Relaxed structures: F-43m ZnSe(110) on I41/amd ScVO4(101)

4 cells of ZnSe(110) on 3 of ScVO4(101), with [001] along [1-1-1]; the film is strained by +3.9% and −1.0% in the plane and −0.7% along its normal. The learned potential PET-MAD placed the film on the substrate, for up to three pairs of terminations. DFT then relaxed up to 6 Å on each side of the interface, with the rest of the substrate held and the rest of the film rigid, and the same atoms of each slab alone.

The interface (96 O, 24 Sc, 40 Se, 24 V and 40 Zn atoms), relaxed in r2SCAN+rVV10:
224
Lattice="5.6838 0 0 -0.7455 16.3206 0 0 0 50.4" pbc="T T F"
O 5.568 2.417 6.696
O 3.918 4.631 6.699
O 1.531 7.858 6.696
O -0.12 10.071 6.699
O 3.177 13.298 6.696
O 1.526 15.511 6.699
Sc 1.305 0.971 6.941
Sc 2.951 6.411 6.941
Sc 4.597 11.851 6.941
O 1.236 5.14 7.21
O 2.882 10.58 7.21
O 4.528 16.02 7.21
O 2.872 2.129 7.394
O 4.518 7.569 7.394
O 0.48 13.009 7.394
V 4.252 3.157 7.464
V 0.215 8.597 7.464
V 1.861 14.038 7.464
O 1.099 0.815 8.947
V 1.338 5.213 8.856
O 2.745 6.256 8.947
V 2.984 10.653 8.856
O 4.391 11.696 8.947
V 4.63 16.093 8.856
O 4.392 3.26 9.195
O 0.354 8.7 9.195
O 2 14.141 9.195
O 3.98 0.384 9.61
O 1.516 3.7 9.608
O -0.058 5.824 9.61
O 3.162 9.14 9.608
O 1.588 11.264 9.61
O 4.808 14.58 9.608
Sc 2.608 1.938 9.921
Sc 4.255 7.378 9.921
Sc 0.217 12.819 9.921
Sc 5.363 3.982 11.023
Sc 1.326 9.422 11.023
Sc 2.972 14.862 11.023
O 2.27 0.042 11.394
O 0.699 2.161 11.394
O 3.916 5.482 11.394
O 2.345 7.601 11.394
O -0.122 10.922 11.394
O 3.991 13.041 11.394
O 3.551 2.635 11.624
O 5.197 8.075 11.624
O 1.159 13.516 11.624
O 1.179 5.093 12.111
O 2.825 10.534 12.111
O 4.471 15.974 12.111
V 0.901 0.668 12.177
V 2.547 6.109 12.177
V 4.193 11.549 12.177
V 3.743 2.778 13.312
V -0.295 8.218 13.312
V 1.351 13.658 13.312
O 5.111 3.793 13.378
O 1.073 9.233 13.378
O 2.719 14.673 13.378
O 1.092 0.811 13.865
O 2.739 6.251 13.865
O 4.385 11.691 13.865
O 3.934 1.29 14.123
O 2.374 3.392 14.123
O -0.103 6.731 14.123
O 4.021 8.832 14.123
O 1.543 12.171 14.123
O -0.017 14.272 14.123
Sc 0.901 4.887 14.447
Sc 2.547 10.327 14.447
Sc 4.193 15.767 14.447
Sc 2.096 1.556 15.582
Sc 3.743 6.996 15.582
Sc -0.295 12.436 15.582
O 0.623 3.051 15.906
O 4.747 5.152 15.906
O 2.269 8.491 15.906
O 0.709 10.593 15.906
O 3.915 13.931 15.906
O 2.355 16.033 15.906
O 0.259 0.192 16.164
O 1.905 5.632 16.164
O 3.551 11.072 16.164
O 3.57 2.65 16.651
V 4.938 3.665 16.717
O 5.216 8.09 16.651
V 0.901 9.105 16.717
O 1.179 13.53 16.651
V 2.547 14.546 16.717
V 0.45 0.334 17.852
O 1.818 1.35 17.918
V 2.096 5.774 17.852
O 3.465 6.79 17.918
V 3.743 11.215 17.852
O 5.111 12.23 17.918
O 5.086 3.775 18.429
O 1.085 9.254 18.402
O 2.697 14.605 18.445
O 2.264 4.266 18.641
O 0.73 6.407 18.617
O 3.931 9.729 18.638
O 2.37 11.842 18.6
O -0.072 15.166 18.602
O 4.781 0.933 18.702
Sc 0.877 13.27 18.9
Sc 4.949 7.885 19.003
Sc 3.265 2.447 19.054
Sc 0.423 4.468 20.128
Sc 2.083 9.948 20.131
Sc 3.827 15.441 20.065
O 2.952 0.472 20.367
O 1.399 2.627 20.381
O 4.719 6.029 20.425
O 3.13 8.143 20.415
O 0.709 11.542 20.397
O -0.585 13.73 20.403
O 0.217 8.655 20.731
O 4.146 3.131 20.897
O 3.579 11.241 21.031
O 1.956 5.557 21.071
V 1.603 1.12 21.191
V 3.32 6.629 21.193
V 5.033 12.2 21.192
O 0.15 0.134 21.361
O 2.897 14.321 21.582
O 1.813 9.844 22.336
V 0.4 8.8 22.437
O 0.135 4.304 22.511
V 4.42 3.292 22.592
O 1.928 1.348 22.781
O 3.415 6.686 22.847
O -0.548 12.198 22.834
O 0.719 7.294 23.084
Sc 3.356 10.926 23.073
Sc 1.662 5.495 23.166
O 4.691 9.442 23.16
V 2.421 14.309 23.196
O 0.861 14.914 23.181
O 4.84 1.86 23.326
Sc 0.241 0.118 23.513
O 3.143 3.986 23.587
O 2.584 12.656 23.847
O 3.426 15.426 24.122
Zn 2.774 3.535 25.566
Se 1.26 9.803 25.56
Se 1.559 1.411 25.683
Se 1.441 5.64 25.832
Zn 2.161 12.086 25.889
Se 0.707 13.94 25.94
Zn 2.287 15.76 25.93
Zn 2.437 7.823 26.157
Se 4.304 3.546 27.547
Zn -0.169 9.877 27.587
Se 3.914 11.797 27.638
Zn 0.182 1.588 27.68
Zn -0.125 5.622 27.723
Se 4.239 7.735 27.715
Se 3.765 15.883 27.82
Zn -0.498 13.877 27.954
Zn 2.916 3.657 29.626
Se 1.567 1.614 29.694
Se 1.393 5.652 29.665
Zn 2.698 7.751 29.677
Se 1.187 9.734 29.655
Zn 2.53 11.776 29.668
Zn 2.265 15.934 29.729
Se 1.066 13.799 29.788
Zn 0.127 1.618 31.664
Se 4.321 3.623 31.664
Zn -0.06 5.698 31.664
Se 4.134 7.703 31.664
Zn -0.246 9.778 31.664
Se 3.948 11.783 31.664
Zn -0.432 13.859 31.664
Se 3.761 15.863 31.664
Se 1.572 1.583 33.645
Zn 2.875 3.658 33.646
Se 1.385 5.663 33.645
Zn 2.689 7.738 33.646
Se 1.199 9.743 33.645
Zn 2.503 11.819 33.646
Se 1.013 13.823 33.645
Zn 2.316 15.899 33.646
Zn 0.127 1.618 35.628
Se 4.321 3.623 35.627
Zn -0.06 5.698 35.628
Se 4.134 7.703 35.627
Zn -0.246 9.778 35.628
Se 3.948 11.783 35.627
Zn -0.432 13.859 35.628
Se 3.761 15.863 35.627
Se 1.572 1.583 37.609
Zn 2.875 3.658 37.609
Se 1.385 5.663 37.609
Zn 2.689 7.738 37.609
Se 1.199 9.743 37.609
Zn 2.503 11.819 37.609
Se 1.013 13.823 37.609
Zn 2.316 15.899 37.609
Zn 0.117 1.616 39.567
Se 4.307 3.618 39.601
Zn -0.069 5.696 39.567
Se 4.121 7.698 39.601
Zn -0.255 9.777 39.567
Se 3.935 11.778 39.601
Zn -0.442 13.857 39.567
Se 3.748 15.858 39.601
Se 1.576 1.571 41.555
Zn 2.883 3.644 41.636
Se 1.389 5.651 41.555
Zn 2.697 7.724 41.636
Se 1.203 9.731 41.555
Zn 2.51 11.804 41.636
Se 1.016 13.811 41.555
Zn 2.324 15.884 41.636
Zn 5.394 1.629 43.067
Zn 5.208 5.709 43.067
Zn 5.022 9.789 43.067
Zn 4.835 13.869 43.067
Se 4.208 3.622 43.677
Se 4.022 7.702 43.677
Se 3.835 11.782 43.677
Se 3.649 15.862 43.677

The strained slab of F-43m ZnSe(110) alone (40 Se and 40 Zn atoms), relaxed in r2SCAN+rVV10:
80
Lattice="5.6838 0 0 -0.7455 16.3206 0 0 0 32" pbc="T T F"
Se 1.44 1.585 6.956
Se 1.254 5.664 6.956
Se 1.069 9.744 6.957
Se 0.883 13.825 6.96
Zn 2.442 3.673 7.566
Zn 2.256 7.751 7.565
Zn 2.069 11.832 7.566
Zn 1.882 15.914 7.566
Zn 0.119 1.607 9.001
Zn -0.066 5.689 9.001
Zn -0.253 9.768 9.001
Zn -0.439 13.848 9.003
Se 4.308 3.615 9.082
Se 4.119 7.696 9.082
Se 3.934 11.775 9.082
Se 3.747 15.854 9.081
Se 1.541 1.575 11.036
Se 1.355 5.656 11.037
Se 1.169 9.737 11.037
Se 0.984 13.816 11.038
Zn 2.853 3.654 11.073
Zn 2.666 7.735 11.073
Zn 2.481 11.815 11.073
Zn 2.294 15.895 11.073
Zn 0.116 1.609 13.031
Se 4.31 3.613 13.031
Zn -0.07 5.689 13.031
Se 4.124 7.694 13.031
Zn -0.257 9.769 13.031
Se 3.937 11.774 13.031
Zn -0.443 13.85 13.031
Se 3.751 15.854 13.031
Se 1.561 1.573 15.012
Zn 2.865 3.649 15.013
Se 1.375 5.653 15.012
Zn 2.678 7.729 15.013
Se 1.188 9.734 15.012
Zn 2.492 11.809 15.013
Se 1.002 13.814 15.012
Zn 2.306 15.889 15.013
Zn 0.116 1.609 16.995
Se 4.31 3.613 16.994
Zn -0.07 5.689 16.995
Se 4.124 7.694 16.994
Zn -0.257 9.769 16.995
Se 3.937 11.774 16.994
Zn -0.443 13.85 16.995
Se 3.751 15.854 16.994
Se 1.561 1.573 18.976
Zn 2.865 3.649 18.976
Se 1.375 5.653 18.976
Zn 2.678 7.729 18.976
Se 1.188 9.734 18.976
Zn 2.492 11.809 18.976
Se 1.002 13.814 18.976
Zn 2.306 15.889 18.976
Zn 0.107 1.607 20.934
Zn -0.08 5.687 20.934
Zn -0.266 9.767 20.934
Zn -0.452 13.848 20.934
Se 4.297 3.609 20.968
Se 4.11 7.689 20.968
Se 3.924 11.769 20.968
Se 3.738 15.849 20.968
Se 1.565 1.562 22.922
Se 1.379 5.642 22.922
Se 1.192 9.722 22.922
Se 1.006 13.802 22.922
Zn 2.873 3.635 23.003
Zn 2.686 7.715 23.003
Zn 2.5 11.795 23.003
Zn 2.313 15.875 23.003
Zn 5.384 1.62 24.434
Zn 5.198 5.7 24.434
Zn 5.011 9.78 24.434
Zn 4.825 13.86 24.434
Se 4.198 3.613 25.044
Se 4.011 7.693 25.044
Se 3.825 11.773 25.044
Se 3.638 15.853 25.044
